Relaxed structures: RbZnP

Superlattices of RbZnP and RbZnAs were built with (0001) interfaces. Each has n planes of P and then n of As, and n was varied. Indices refer to the conventional cell of the ordered crystal (P63/mmc). Each stands free: its atoms and lattice relaxed, so the two kinds of layer share one in-plane lattice. The two pure crystals are given unstrained, in the same structure.

RbZnP (P63/mmc), relaxed in PBEsol (VASP):
{"group": "P6_3/mmc", "cell": {"a": 4.062, "c": 10.706}, "sites": [["P", "2d", "1/3", "2/3", 0.75], ["Rb", "2a", 0, 0, 0], ["Zn", "2c", "1/3", "2/3", 0.25]]}

RbZnP (P63/mmc), relaxed in LDA (GPAW):
{"group": "P6_3/mmc", "cell": {"a": 4.008, "c": 10.506}, "sites": [["P", "2d", "1/3", "2/3", 0.75], ["Rb", "2a", 0, 0, 0], ["Zn", "2c", "1/3", "2/3", 0.25]]}

RbZnP (P63/mmc), relaxed in rMS-RPBEl (VASP):
{"group": "P6_3/mmc", "cell": {"a": 4.135, "c": 11.158}, "sites": [["P", "2d", "1/3", "2/3", 0.75], ["Rb", "2a", 0, 0, 0], ["Zn", "2c", "1/3", "2/3", 0.25]]}

RbZnP (P63/mmc), relaxed in HSEsol (VASP):
{"group": "P6_3/mmc", "cell": {"a": 4.066, "c": 10.708}, "sites": [["P", "2d", "1/3", "2/3", 0.75], ["Rb", "2a", 0, 0, 0], ["Zn", "2c", "1/3", "2/3", 0.25]]}

RbZnP (P63/mmc), relaxed in optB88-vdW (SIESTA):
{"group": "P6_3/mmc", "cell": {"a": 4.157, "c": 10.702}, "sites": [["P", "2d", "1/3", "2/3", 0.75], ["Rb", "2a", 0, 0, 0], ["Zn", "2c", "1/3", "2/3", 0.25]]}

Rb2Zn2AsP (P-6m2), 1 + 1 superlattice, relaxed in LDA (GPAW):
{"group": "P-6m2", "cell": {"a": 4.085, "c": 10.543}, "sites": [["As", "1b", 0, 0, 0.5], ["P", "1c", "1/3", "2/3", 0], ["Rb", "2i", "2/3", "1/3", 0.2471], ["Zn", "1a", 0, 0, 0], ["Zn", "1d", "1/3", "2/3", 0.5]]}

Rb2Zn2AsP (P-6m2), 1 + 1 superlattice, relaxed in r2SCAN (GPAW):
{"group": "P-6m2", "cell": {"a": 4.152, "c": 10.904}, "sites": [["As", "1b", 0, 0, 0.5], ["P", "1c", "1/3", "2/3", 0], ["Rb", "2i", "2/3", "1/3", 0.2472], ["Zn", "1a", 0, 0, 0], ["Zn", "1d", "1/3", "2/3", 0.5]]}

Rb2Zn2AsP (P-6m2), 1 + 1 superlattice, relaxed in rMS-RPBEl (VASP):
{"group": "P-6m2", "cell": {"a": 4.211, "c": 11.229}, "sites": [["As", "1b", 0, 0, 0.5], ["P", "1c", "1/3", "2/3", 0], ["Rb", "2i", "2/3", "1/3", 0.2471], ["Zn", "1a", 0, 0, 0], ["Zn", "1d", "1/3", "2/3", 0.5]]}

Rb2Zn2AsP (P-6m2), 1 + 1 superlattice, relaxed in HSEsol (VASP):
{"group": "P-6m2", "cell": {"a": 4.141, "c": 10.773}, "sites": [["As", "1b", 0, 0, 0.5], ["P", "1c", "1/3", "2/3", 0], ["Rb", "2i", "2/3", "1/3", 0.2471], ["Zn", "1a", 0, 0, 0], ["Zn", "1d", "1/3", "2/3", 0.5]]}

Rb2Zn2AsP (P-6m2), 1 + 1 superlattice, relaxed in HSE06 (VASP):
{"group": "P-6m2", "cell": {"a": 4.19, "c": 10.96}, "sites": [["As", "1b", 0, 0, 0.5], ["P", "1c", "1/3", "2/3", 0], ["Rb", "2i", "2/3", "1/3", 0.247], ["Zn", "1a", 0, 0, 0], ["Zn", "1d", "1/3", "2/3", 0.5]]}

Rb2Zn2AsP (P-6m2), 1 + 1 superlattice, relaxed in optB88-vdW (SIESTA):
{"group": "P-6m2", "cell": {"a": 4.244, "c": 10.746}, "sites": [["As", "1b", 0, 0, 0.5], ["P", "1c", "1/3", "2/3", 0], ["Rb", "2i", "2/3", "1/3", 0.2475], ["Zn", "1a", 0, 0, 0], ["Zn", "1d", "1/3", "2/3", 0.5]]}

Rb2Zn2AsP (P-3m1), 2 + 2 superlattice, relaxed in r2SCAN (GPAW):
{"group": "P-3m1", "cell": {"a": 4.152, "c": 21.807}, "sites": [["As", "2d", "1/3", "2/3", 0.3736], ["P", "2d", "1/3", "2/3", 0.8764], ["Rb", "1a", 0, 0, 0], ["Rb", "1b", 0, 0, 0.5], ["Rb", "2c", 0, 0, 0.2472], ["Zn", "2d", "1/3", "2/3", 0.1236], ["Zn", "2d", "1/3", "2/3", 0.6263]]}

Rb2Zn2AsP (P-3m1), 2 + 2 superlattice, relaxed in HSEsol (VASP):
{"group": "P-3m1", "cell": {"a": 4.142, "c": 21.567}, "sites": [["As", "2d", "1/3", "2/3", 0.3735], ["P", "2d", "1/3", "2/3", 0.8766], ["Rb", "1a", 0, 0, 0], ["Rb", "1b", 0, 0, 0.5], ["Rb", "2c", 0, 0, 0.247], ["Zn", "2d", "1/3", "2/3", 0.1234], ["Zn", "2d", "1/3", "2/3", 0.6266]]}

Rb2Zn2AsP (P-3m1), 2 + 2 superlattice, relaxed in HSE06 (VASP):
{"group": "P-3m1", "cell": {"a": 4.19, "c": 21.909}, "sites": [["As", "2d", "1/3", "2/3", 0.3736], ["P", "2d", "1/3", "2/3", 0.8764], ["Rb", "1a", 0, 0, 0], ["Rb", "1b", 0, 0, 0.5], ["Rb", "2c", 0, 0, 0.2471], ["Zn", "2d", "1/3", "2/3", 0.1237], ["Zn", "2d", "1/3", "2/3", 0.6263]]}

RbZnAs (P63/mmc), relaxed in PBEsol (VASP):
{"group": "P6_3/mmc", "cell": {"a": 4.217, "c": 10.817}, "sites": [["As", "2d", "1/3", "2/3", 0.75], ["Rb", "2a", 0, 0, 0], ["Zn", "2c", "1/3", "2/3", 0.25]]}

RbZnAs (P63/mmc), relaxed in LDA (GPAW):
{"group": "P6_3/mmc", "cell": {"a": 4.156, "c": 10.591}, "sites": [["As", "2d", "1/3", "2/3", 0.75], ["Rb", "2a", 0, 0, 0], ["Zn", "2c", "1/3", "2/3", 0.25]]}

RbZnAs (P63/mmc), relaxed in r2SCAN (GPAW):
{"group": "P6_3/mmc", "cell": {"a": 4.224, "c": 10.958}, "sites": [["As", "2d", "1/3", "2/3", 0.75], ["Rb", "2a", 0, 0, 0], ["Zn", "2c", "1/3", "2/3", 0.25]]}

RbZnAs (P63/mmc), relaxed in rMS-RPBEl (VASP):
{"group": "P6_3/mmc", "cell": {"a": 4.288, "c": 11.247}, "sites": [["As", "2d", "1/3", "2/3", 0.75], ["Rb", "2a", 0, 0, 0], ["Zn", "2c", "1/3", "2/3", 0.25]]}

RbZnAs (P63/mmc), relaxed in HSEsol (VASP):
{"group": "P6_3/mmc", "cell": {"a": 4.21, "c": 10.831}, "sites": [["As", "2d", "1/3", "2/3", 0.75], ["Rb", "2a", 0, 0, 0], ["Zn", "2c", "1/3", "2/3", 0.25]]}

RbZnAs (P63/mmc), relaxed in optB88-vdW (SIESTA):
{"group": "P6_3/mmc", "cell": {"a": 4.328, "c": 10.781}, "sites": [["As", "2d", "1/3", "2/3", 0.75], ["Rb", "2a", 0, 0, 0], ["Zn", "2c", "1/3", "2/3", 0.25]]}
